Relaxed structures from a DFT study of the gas-phase reaction RuO4 + Si(CH3)(OSiH3)3 → RuO3(OSi(OSiH3)3)(CH3); second reactant: a molecular model of a methyl, surface modeled: a low-k organosilicate

They can include metastable forms and fragments. Learned potentials proposed many of the starting structures.

A free molecule (1 C, 12 H, 7 O, 1 Ru and 4 Si atoms, singlet), relaxed in ωB97X-D3(BJ):
25
pbc="F F F"
Ru 1.234 -1.669 1.353
C -0.708 -2.326 1.905
H -0.625 -2.917 2.821
H -1.239 -1.376 2.047
H -1.08 -2.869 1.032
O 2.124 -2.737 0.47
O 1.635 -0.05 1.413
O 1.5 -2.141 2.943
O 0.105 -1.282 -0.189
Si -0.543 0.167 -0.542
O -1.222 0.813 0.784
Si -0.823 1.896 1.955
H -1.98 2.801 2.166
H -0.553 1.153 3.214
H 0.371 2.683 1.568
O 0.575 1.182 -1.138
Si 2.203 1.269 -1.353
H 2.809 -0.085 -1.29
H 2.449 1.854 -2.694
H 2.802 2.143 -0.317
O -1.692 -0.051 -1.66
Si -1.804 0.309 -3.261
H -2.942 -0.46 -3.819
H -0.551 -0.069 -3.963
H -2.047 1.762 -3.444
